Relaxed surfaces of Hf2AlSi2 (Immm)

Miller indices refer to the conventional cell with roughly a = 3.8 Å, b = 5.6 Å, c = 7.8 Å. A slab's termination, or an adsorbate's site, needn't be the most stable one. Unless it was free, the lattice is the bulk crystal's, which may come from another functional.

A (110) slab (10 Al, 20 Hf and 20 Si atoms), relaxed in r2SCAN:
50
Lattice="6.7645 0 0 0 7.7511 0 0 0 30.816" pbc="T T F"
Al 2.578 3.876 7.623
Si 6.756 3.876 8.116
Si 3.272 0 8.18
Hf 4.636 2.286 9.108
Hf 4.636 5.465 9.108
Hf 1.363 1.638 9.203
Hf 1.363 6.113 9.203
Si 5.982 0 9.767
Si 2.587 3.876 10.05
Al 3.553 0 10.628
Al 0.144 3.876 10.634
Si 1.08 0 11.335
Si 4.512 3.876 11.356
Hf 5.792 1.602 12.238
Hf 5.792 6.149 12.238
Hf 2.419 2.261 12.266
Hf 2.419 5.49 12.266
Si 3.71 0 13.143
Si 0.32 3.876 13.147
Al 1.305 0 13.822
Al 4.691 3.876 13.833
Si 5.658 0 14.5
Si 2.276 3.876 14.504
Hf 3.592 1.618 15.409
Hf 0.21 2.257 15.407
Hf 0.21 5.494 15.407
Hf 3.592 6.133 15.409
Si 1.526 0 16.312
Si 4.909 3.876 16.316
Al 5.876 0 16.983
Al 2.497 3.876 16.994
Si 3.482 0 17.669
Si 0.092 3.876 17.673
Hf 1.383 1.614 18.55
Hf 4.774 2.274 18.577
Hf 4.774 5.477 18.577
Hf 1.383 6.137 18.55
Si 6.055 0 19.46
Si 2.722 3.876 19.481
Al 3.658 0 20.182
Al 0.249 3.876 20.188
Si 1.216 0 20.766
Si 4.585 3.876 21.049
Hf 2.439 2.238 21.613
Hf 2.439 5.513 21.613
Hf 5.931 1.59 21.708
Hf 5.931 6.161 21.708
Si 0.53 3.876 22.636
Si 3.811 0 22.7
Al 1.224 0 23.193

A (110) slab (5 Al, 10 Hf and 10 Si atoms), relaxed in r2SCAN with the first 10 atoms held:
25
Lattice="5.1439 0 0 -0.696 5.0966 0 0 0 30.1412" pbc="T T F"
Hf 3.277 0.319 12.245
Hf -0.128 3.29 12.245
Si 2.438 2.794 13.152
Al 0.856 0.981 13.826
Si 3.723 4.266 14.501
Hf 3.579 1.644 15.408
Hf 1.145 3.769 15.408
Si 1.001 1.147 16.315
Al 3.868 4.432 16.99
Si 2.286 2.619 17.664
Al 3.917 4.488 7.552
Si 2.235 2.561 8.142
Hf 4.801 2.014 9.109
Hf 1.346 5.029 9.109
Si 3.896 4.464 9.992
Al 2.307 2.644 10.626
Si 0.719 0.824 11.338
Hf 4.844 2.103 18.572
Hf 1.429 5.084 18.572
Si 4.005 4.59 19.461
Al 2.394 2.744 20.179
Si 0.779 0.892 20.973
Hf 3.326 0.405 21.613
Hf -0.048 3.35 21.613
Si 2.613 2.994 22.652

A (011) slab (8 Al, 16 Hf and 16 Si atoms), relaxed in r2SCAN:
40
Lattice="5.1439 0 0 2.2707 7.1318 0 0 0 33.0841" pbc="T T F"
Al 1.337 0.545 7.683
Si 3.419 5.435 8.609
Si 4.849 2.021 8.694
Hf 5.968 6.619 8.947
Hf 2.251 2.918 9.005
Hf 1.067 0.413 10.741
Si 3.698 1.478 10.749
Hf 4.77 4.011 10.656
Si 2.228 5.053 10.676
Al 2.084 2.92 11.994
Al 5.79 6.472 12.003
Si 1.958 0.795 13.314
Si 5.651 4.344 13.293
Hf 4.512 1.811 13.372
Hf 3.065 5.388 13.357
Hf 1.818 2.811 15.223
Si 4.382 3.842 15.242
Hf 5.53 6.366 15.214
Si 0.683 0.271 15.254
Al 4.244 1.71 16.543
Al 2.805 5.274 16.541
Si 2.668 3.143 17.842
Si 6.366 6.713 17.83
Hf 1.519 0.619 17.87
Hf 5.231 4.174 17.861
Hf 3.984 1.596 19.728
Hf 2.538 5.173 19.712
Si 1.398 2.641 19.791
Si 5.092 6.189 19.77
Al 1.259 0.513 21.081
Al 4.965 4.065 21.09
Si 3.351 5.507 22.336
Hf 5.982 6.572 22.343
Si 4.822 1.931 22.409
Hf 2.279 2.974 22.428
Hf 1.081 0.366 24.137
Hf 4.798 4.067 24.079
Si 2.201 4.964 24.39
Si 3.63 1.549 24.476
Al 5.712 6.44 25.401

A (121) slab (6 Al, 12 Hf and 12 Si atoms), relaxed in r2SCAN:
30
Lattice="5.1439 0 0 -0.7406 7.4478 0 0 0 26.7255" pbc="T T F"
Si 2.839 3.473 7.677
Hf 2.829 6.116 7.799
Al 4.499 1.418 7.94
Si 0.211 6.941 7.96
Hf 0.338 4.214 8.533
Hf 2.027 1.508 9.616
Si 1.376 6.214 9.995
Al 2.979 4.258 10.071
Si 4.576 2.327 10.264
Hf 3.991 7.019 10.581
Hf 0.576 4.321 11.855
Si 0.718 1.568 12.095
Al 1.576 7.093 12.305
Si 3.137 5.153 12.425
Hf 3.276 2.395 12.737
Hf 4.277 7.159 13.988
Si 4.416 4.402 14.301
Al 0.833 2.461 14.421
Si 2.431 0.539 14.631
Hf 1.833 5.234 14.87
Hf 3.562 2.535 16.144
Si 2.977 7.228 16.461
Si 1.033 3.34 16.731
Al 4.573 5.297 16.654
Hf 1.123 0.599 17.11
Hf 2.071 5.34 18.192
Al 3.794 0.689 18.786
Si 2.198 2.614 18.765
Hf 4.724 3.439 18.927
Si -0.431 6.081 19.049

A (010) slab (6 Al, 12 Hf and 12 Si atoms), relaxed in r2SCAN:
30
Lattice="3.8444 0 0 0 7.7511 0 0 0 31.2893" pbc="T T F"
Si 0 0 7.511
Al 0 3.876 8.681
Hf 1.922 1.584 8.767
Hf 1.922 6.167 8.767
Si 0 0 9.844
Si 1.922 3.876 10.266
Al 1.922 0 11.421
Hf 0 2.26 11.487
Hf 0 5.491 11.487
Si 1.922 3.876 12.646
Si 0 0 13.053
Hf 1.922 1.627 14.258
Al 0 3.876 14.254
Hf 1.922 6.124 14.258
Si 0 0 15.431
Si 1.922 3.876 15.859
Al 1.922 0 17.035
Hf 0 2.248 17.031
Hf 0 5.503 17.031
Si 1.922 3.876 18.236
Si 0 0 18.643
Hf 1.922 1.615 19.802
Hf 1.922 6.136 19.802
Al 0 3.876 19.869
Si 0 0 21.023
Si 1.922 3.876 21.445
Hf 0 2.292 22.522
Hf 0 5.459 22.522
Al 1.922 0 22.608
Si 1.922 3.876 23.779

A (112) slab (6 Al, 12 Hf and 12 Si atoms), relaxed in r2SCAN:
30
Lattice="5.1439 0 0 -1.5747 6.5787 0 0 0 28.2983" pbc="T T F"
Si -0.694 5.44 7.397
Al 0.81 1.296 7.809
Hf 3.345 3.032 8.008
Si 0.724 3.819 8.32
Hf 1.981 6.262 8.28
Si 2.293 1.475 9.949
Hf -0.511 5.567 10.257
Al 2.14 3.93 10.428
Hf -0.242 2.211 10.664
Si 2.04 6.368 10.993
Si 3.728 4.035 12.396
Hf 2.462 1.59 12.738
Al -1.534 6.476 12.914
Hf 1.176 4.772 13.126
Si -0.117 2.343 13.435
Si 1.598 0.042 14.864
Hf 3.875 4.192 15.173
Al 1.441 2.488 15.384
Hf 4.163 0.795 15.56
Si 1.322 4.928 15.903
Si 3.01 2.596 17.306
Hf 1.723 0.174 17.634
Al 2.91 5.033 17.87
Hf 0.417 3.396 18.041
Si 4.332 0.91 18.349
Hf 3.069 2.702 20.019
Si -0.817 5.145 19.979
Hf 1.705 5.932 20.291
Al 0.671 1.089 20.49
Si 0.601 3.523 20.902

A (031) slab (6 Al, 12 Hf and 12 Si atoms), relaxed in r2SCAN with the first 13 atoms held:
30
Lattice="3.8444 0 0 1.9222 11.9551 0 0 0 26.331" pbc="T T F"
Si 1.922 2.75 11.109
Al 3.844 10.659 11.361
Si 3.844 6.614 11.614
Hf 3.844 0.902 11.887
Hf 3.844 4.045 12.639
Si 1.922 10.288 12.913
Al 1.922 6.243 13.165
Si 1.922 2.197 13.418
Hf 3.844 8.44 13.692
Hf 3.844 11.583 14.444
Si 3.844 5.871 14.717
Al 3.844 1.826 14.97
Si 1.922 9.735 15.222
Si 1.921 11.528 7.545
Al 1.922 7.487 7.841
Hf 3.844 9.683 8.411
Hf 1.922 0.853 9.105
Si 3.844 7.042 9.245
Al 3.845 3.109 9.548
Si 1.922 11.011 9.813
Hf 1.922 5.3 10.151
Hf 1.923 8.446 10.893
Hf 1.922 4.072 15.41
Hf 1.924 7.182 16.15
Si 1.922 1.491 16.476
Al 3.844 9.396 16.774
Si 3.846 5.354 17.068
Hf 1.922 11.685 17.211
Hf 3.845 2.769 17.812
Si 1.922 1.094 18.787
